Relaxed structures: Cmcm Pd3Te2(010) on P63/mmc Ru(10-10)

3 cells of Pd3Te2(010) on 8 of Ru(10-10), with [10-1] along [1-21-6]; the film is strained by +2.7% and −3.2% in the plane and +0.4% along its normal. The learned potential PET-MAD placed the film on the substrate, for up to three pairs of terminations. DFT then relaxed up to 6 Å on each side of the interface, with the rest of the substrate held and the rest of the film rigid, and the same atoms of each slab alone.

The interface (36 Pd, 80 Ru and 24 Te atoms), relaxed in r2SCAN+rVV10:
140
Lattice="2.6992 8.5338 0 -10.7966 0 0 0 0 35.84" pbc="T T F"
Ru -8.097 3.196 6.731
Ru -5.397 3.196 6.731
Ru -2.698 3.196 6.731
Ru 0.001 3.196 6.731
Ru -8.097 7.463 6.731
Ru -5.397 7.463 6.731
Ru -2.698 7.463 6.731
Ru 0.001 7.463 6.731
Ru -9.445 1.063 7.393
Ru -6.746 1.063 7.393
Ru -4.047 1.063 7.393
Ru -1.348 1.063 7.393
Ru -6.746 5.33 7.393
Ru -4.047 5.33 7.393
Ru -1.348 5.33 7.393
Ru 1.352 5.33 7.393
Ru -9.448 3.199 8.917
Ru -6.749 3.199 8.917
Ru -4.05 3.199 8.917
Ru -1.35 3.199 8.917
Ru -6.749 7.466 8.917
Ru -4.05 7.466 8.917
Ru -1.35 7.466 8.917
Ru 1.349 7.466 8.917
Ru -8.098 1.065 9.686
Ru -5.399 1.065 9.686
Ru -2.699 1.065 9.686
Ru 0 1.065 9.686
Ru -8.098 5.332 9.686
Ru -5.399 5.332 9.686
Ru -2.699 5.332 9.686
Ru 0 5.332 9.686
Ru -8.098 3.2 11.271
Ru -5.399 3.2 11.271
Ru -2.7 3.2 11.271
Ru -0.001 3.2 11.271
Ru -8.098 7.466 11.271
Ru -5.399 7.466 11.271
Ru -2.7 7.466 11.271
Ru -0.001 7.466 11.271
Ru -9.447 1.072 12.04
Ru -6.748 1.066 12.049
Ru -4.05 1.059 12.04
Ru -1.35 1.066 12.028
Ru -6.743 5.331 12.036
Ru -4.055 5.335 12.036
Ru -1.343 5.335 12.035
Ru 1.342 5.331 12.035
Ru -9.432 3.208 13.629
Ru -6.76 3.195 13.634
Ru -4.054 3.193 13.606
Ru -1.349 3.196 13.602
Ru -6.745 7.473 13.606
Ru -4.038 7.472 13.634
Ru -1.365 7.459 13.629
Ru 1.348 7.47 13.604
Ru -8.102 1.062 14.396
Ru -5.396 1.072 14.396
Ru -2.702 1.058 14.371
Ru 0.002 1.077 14.371
Ru -8.104 5.337 14.367
Ru -5.4 5.333 14.375
Ru -2.693 5.331 14.367
Ru -0.001 5.334 14.377
Ru -2.695 3.187 15.81
Ru -8.103 7.48 15.814
Ru -8.091 3.195 15.916
Ru -5.422 3.222 15.9
Ru 0.024 3.222 15.91
Ru -5.376 7.444 15.898
Ru -0.024 7.447 15.912
Ru -2.707 7.474 15.917
Ru -4.014 5.27 16.648
Ru -6.783 5.396 16.649
Ru -9.442 1.051 16.707
Ru -6.749 1.067 16.736
Ru -4.053 1.08 16.706
Ru -1.35 1.067 16.721
Ru -1.365 5.279 16.68
Ru 1.365 5.389 16.686
Pd -2.747 3.069 18.39
Pd -8.055 7.606 18.399
Te -5.411 2.598 18.547
Te -0.037 2.584 18.493
Te -5.389 8.053 18.541
Te 0.044 8.096 18.509
Te -8.121 4.947 18.961
Pd -5.403 5.323 18.973
Te -2.681 5.718 18.952
Pd -8.156 2.201 19.098
Pd -2.658 8.449 19.081
Pd -0.011 5.33 19.222
Pd -9.753 0.426 20.727
Pd -3.648 1.591 20.678
Pd -1.547 3.447 20.886
Pd 1.666 7.033 20.922
Pd -4.299 6.381 21.239
Pd -6.402 4.201 21.256
Te -8.174 2.309 21.852
Te -2.57 8.313 21.851
Te -1.307 0.999 21.954
Te 0.001 5.286 21.982
Te -3.931 3.866 22.068
Te -6.758 6.696 22.086
Pd -5.741 2.094 23.13
Pd 0.317 2.847 23.143
Pd -0.26 7.74 23.137
Pd -4.999 8.511 23.121
Pd -8.431 4.833 23.163
Pd -2.33 5.788 23.182
Pd -1.32 1.031 24.717
Pd -4.02 3.876 24.717
Pd -6.719 6.72 24.717
Te -9.435 1.024 25.193
Te -4 1.036 25.193
Te -6.7 3.881 25.193
Te -1.338 3.869 25.193
Te -4.037 6.713 25.193
Te 1.398 6.725 25.193
Pd -6.719 1.027 25.618
Pd -9.419 3.872 25.618
Pd -1.321 6.716 25.618
Pd -0.389 2.072 27.194
Pd -4.958 2.835 27.191
Pd -3.088 4.917 27.194
Pd -7.657 5.679 27.191
Pd -5.787 7.762 27.194
Pd 0.44 8.524 27.191
Te -6.719 1.032 28.28
Te -9.418 3.876 28.28
Te -1.32 6.721 28.28
Te -2.674 2.462 28.602
Te -5.373 5.306 28.602
Te -8.072 8.151 28.602
Pd -4.353 0.589 29.131
Pd -9.081 1.48 29.134
Pd -7.052 3.434 29.131
Pd -0.984 4.324 29.134
Pd 1.045 6.278 29.131
Pd -3.683 7.169 29.134

The strained slab of Cmcm Pd3Te2(010) alone (36 Pd and 24 Te atoms), relaxed in r2SCAN+rVV10:
60
Lattice="2.6992 8.5338 0 -10.7966 0 0 0 0 25.6" pbc="T T F"
Te -5.476 2.581 7.136
Pd -5.447 5.183 7.709
Pd -2.962 2.243 7.94
Pd -8.125 8.193 7.928
Te -2.751 4.907 8
Te -8.186 5.506 8.078
Te -5.343 8.03 8.064
Te -0.148 2.373 8.16
Te -0.112 8.032 8.208
Pd -5.468 0.273 8.635
Pd -0.087 5.24 8.644
Pd -7.532 2.135 8.71
Pd -6.619 4.511 10.05
Pd -4.287 6.253 9.965
Pd -9.642 0.824 10.126
Pd -1.715 3.358 10.168
Pd 1.647 7.098 10.242
Pd -3.559 1.154 10.406
Te -2.779 8.071 11.236
Te -7.931 2.577 11.277
Te -4.131 3.824 11.307
Te -0.055 5.249 11.287
Te -6.658 6.842 11.358
Te -1.192 1.02 11.452
Pd -8.41 5.016 12.443
Pd -2.428 5.704 12.439
Pd -7.807 0.169 12.48
Pd -5.614 1.915 12.511
Pd 0.462 2.903 12.47
Pd -0.308 7.676 12.471
Pd -1.314 1.044 14.053
Pd -4.014 3.889 14.053
Pd -6.713 6.733 14.053
Te -9.43 1.037 14.529
Te -3.994 1.05 14.529
Te -6.694 3.894 14.529
Te -1.332 3.882 14.529
Te -4.031 6.727 14.529
Te 1.404 6.739 14.529
Pd -6.713 1.04 14.954
Pd -9.413 3.885 14.954
Pd -1.315 6.729 14.954
Pd -2.253 0.004 16.527
Pd -0.383 2.086 16.53
Pd -4.952 2.848 16.527
Pd -3.082 4.93 16.53
Pd -7.651 5.693 16.527
Pd -5.781 7.775 16.53
Te -6.713 1.045 17.616
Te -9.412 3.89 17.616
Te -1.314 6.734 17.616
Te -2.667 2.475 17.939
Te -5.367 5.319 17.939
Te -8.066 8.164 17.939
Pd -4.347 0.603 18.467
Pd -9.075 1.493 18.47
Pd -7.046 3.447 18.467
Pd -0.978 4.338 18.47
Pd 1.051 6.292 18.467
Pd -3.677 7.182 18.47

The interface (36 Pd, 80 Ru and 24 Te atoms), relaxed in r2SCAN+rVV10:
140
Lattice="2.6992 8.5338 0 -10.7966 0 0 0 0 35.84" pbc="T T F"
Ru -8.097 3.196 6.632
Ru -5.397 3.196 6.632
Ru -2.698 3.196 6.632
Ru 0.001 3.196 6.632
Ru -8.097 7.463 6.632
Ru -5.397 7.463 6.632
Ru -2.698 7.463 6.632
Ru 0.001 7.463 6.632
Ru -9.445 1.063 7.294
Ru -6.746 1.063 7.294
Ru -4.047 1.063 7.294
Ru -1.348 1.063 7.294
Ru -6.746 5.33 7.294
Ru -4.047 5.33 7.294
Ru -1.348 5.33 7.294
Ru 1.352 5.33 7.294
Ru -9.448 3.199 8.818
Ru -6.749 3.199 8.818
Ru -4.05 3.199 8.818
Ru -1.35 3.199 8.818
Ru -6.749 7.466 8.818
Ru -4.05 7.466 8.818
Ru -1.35 7.466 8.818
Ru 1.349 7.466 8.818
Ru -8.098 1.065 9.587
Ru -5.399 1.065 9.587
Ru -2.699 1.065 9.587
Ru 0 1.065 9.587
Ru -8.098 5.332 9.587
Ru -5.399 5.332 9.587
Ru -2.699 5.332 9.587
Ru 0 5.332 9.587
Ru -8.098 3.2 11.172
Ru -5.399 3.2 11.172
Ru -2.7 3.2 11.172
Ru -0.001 3.2 11.172
Ru -8.098 7.466 11.172
Ru -5.399 7.466 11.172
Ru -2.7 7.466 11.172
Ru -0.001 7.466 11.172
Ru -9.446 1.07 11.939
Ru -6.75 1.067 11.932
Ru -4.045 1.069 11.93
Ru -1.353 1.064 11.941
Ru -6.749 5.333 11.933
Ru -4.044 5.336 11.929
Ru -1.353 5.326 11.937
Ru 1.347 5.331 11.939
Ru -9.446 3.2 13.54
Ru -6.749 3.207 13.523
Ru -4.046 3.206 13.51
Ru -1.352 3.191 13.536
Ru -6.728 7.47 13.51
Ru -4.046 7.46 13.519
Ru -1.341 7.469 13.498
Ru 1.35 7.462 13.527
Ru -5.388 5.331 14.247
Ru -8.091 1.06 14.271
Ru -5.405 1.071 14.265
Ru -2.712 1.067 14.313
Ru 0.013 1.067 14.289
Ru -8.081 5.333 14.292
Ru -2.696 5.323 14.292
Ru -0.019 5.337 14.277
Ru -5.375 3.208 15.74
Ru -2.678 7.468 15.705
Ru -8.111 3.16 15.799
Ru -2.736 3.209 15.835
Ru 0.015 3.205 15.793
Ru -8.08 7.472 15.765
Ru -5.391 7.467 15.827
Ru 0.014 7.454 15.813
Ru -1.354 1.024 16.523
Ru -6.747 5.344 16.533
Ru 1.363 5.351 16.503
Ru -9.434 1.041 16.588
Ru -4.096 1.022 16.573
Ru -6.733 1.097 16.576
Ru -1.323 5.317 16.618
Ru -4.082 5.385 16.641
Pd 1.567 7.472 18.203
Pd -3.115 7.562 18.189
Te -2.046 2.732 18.347
Pd -5.676 3.598 18.305
Pd -8.209 2.478 18.529
Pd 0.259 3.866 18.488
Te -8.067 5.1 18.843
Te -0.725 6.452 18.973
Te -9.633 0.181 19.08
Pd -3.345 0.534 19.099
Te -4.134 5.441 19.384
Te -5.931 1.263 19.47
Pd -3.962 2.84 20.574
Pd -1.821 4.683 20.6
Pd -4.758 7.819 20.598
Pd -1.105 0.07 20.673
Pd 0.689 2.261 20.664
Pd -6.406 5.555 20.77
Pd -0.265 6.814 21.996
Pd -8.287 3.927 22.123
Pd -5.636 1.062 22.18
Te -2.869 1.079 22.413
Te -8.361 1.116 22.538
Te -8.329 6.726 22.483
Te -0.168 3.965 22.556
Te -2.941 6.789 22.598
Te -5.578 3.832 22.669
Pd -0.221 1.093 23.103
Pd -2.884 3.902 23.071
Pd -5.657 6.854 23.115
Pd -6.598 0.07 24.643
Pd -4.572 2.08 24.645
Pd -9.297 2.915 24.643
Pd -7.271 4.925 24.645
Pd -1.2 5.76 24.643
Pd 0.826 7.769 24.645
Te -0.188 1.075 25.716
Te -2.888 3.92 25.716
Te -5.587 6.764 25.716
Te -6.936 2.492 25.84
Te 1.161 5.337 25.84
Te -1.538 8.181 25.84
Pd -8.594 0.669 26.939
Pd -2.586 1.471 26.935
Pd -0.497 3.514 26.939
Pd -5.285 4.316 26.935
Pd -3.196 6.358 26.939
Pd -7.984 7.161 26.935
Pd -6.921 2.476 28.471
Pd 1.176 5.32 28.471
Pd -1.523 8.165 28.471
Te -9.617 2.45 29.024
Te -4.233 2.523 29.029
Te -1.52 5.295 29.024
Te -6.933 5.367 29.029
Te -4.219 8.14 29.024
Te 1.165 8.212 29.029
Pd -1.528 2.477 29.237
Pd -4.227 5.321 29.237
Pd -6.926 8.166 29.237

The strained slab of Cmcm Pd3Te2(010) alone (36 Pd and 24 Te atoms), relaxed in r2SCAN+rVV10:
60
Lattice="2.6992 8.5338 0 -10.7966 0 0 0 0 24" pbc="T T F"
Te -8.68 3.514 6.536
Pd -8.158 6.088 6.736
Te -6.852 8.432 6.835
Te -5.183 1.499 7.007
Pd -6.183 4.001 7.067
Te -1.624 2.805 7.159
Te -4.126 5.678 7.156
Te -0.014 6.831 7.255
Pd -7.47 1.796 8.227
Pd -2.869 0.772 8.268
Pd -2.45 7.723 8.283
Pd 0.565 2.038 8.372
Pd -1.822 5.05 8.521
Pd -3.938 3.28 8.578
Pd 1 4.829 8.591
Pd -5.169 7.593 8.637
Pd 2.142 7.989 8.715
Pd -6.89 5.597 9.047
Pd -5.492 1.207 10.198
Pd -0.099 6.974 10.152
Pd -8.136 3.568 10.397
Te -8.226 0.872 10.709
Te -0.135 3.623 10.652
Te -5.516 3.915 10.695
Te -2.799 6.667 10.736
Te -2.864 1.142 10.904
Te -8.296 6.634 10.95
Pd -0.136 0.892 11.176
Pd -2.826 3.947 11.186
Pd -5.499 6.613 11.302
Pd -6.591 0.041 12.829
Pd -4.566 2.051 12.83
Pd -9.291 2.886 12.829
Pd -7.265 4.895 12.83
Pd -1.193 5.73 12.829
Pd 0.832 7.74 12.83
Te -0.182 1.046 13.901
Te -2.881 3.89 13.901
Te -5.58 6.735 13.901
Te -6.93 2.463 14.025
Te 1.167 5.307 14.025
Te -1.532 8.152 14.025
Pd -8.588 0.64 15.124
Pd -2.58 1.442 15.12
Pd -0.49 3.484 15.124
Pd -5.279 4.287 15.12
Pd -3.189 6.329 15.124
Pd -7.978 7.131 15.12
Pd -6.915 2.446 16.657
Pd 1.183 5.291 16.657
Pd -1.516 8.136 16.657
Te -9.611 2.421 17.209
Te -4.227 2.494 17.214
Te -6.926 5.338 17.214
Te -1.514 5.266 17.209
Te -4.213 8.11 17.209
Te 1.171 8.183 17.214
Pd -1.522 2.447 17.422
Pd -4.221 5.292 17.422
Pd -6.92 8.137 17.422
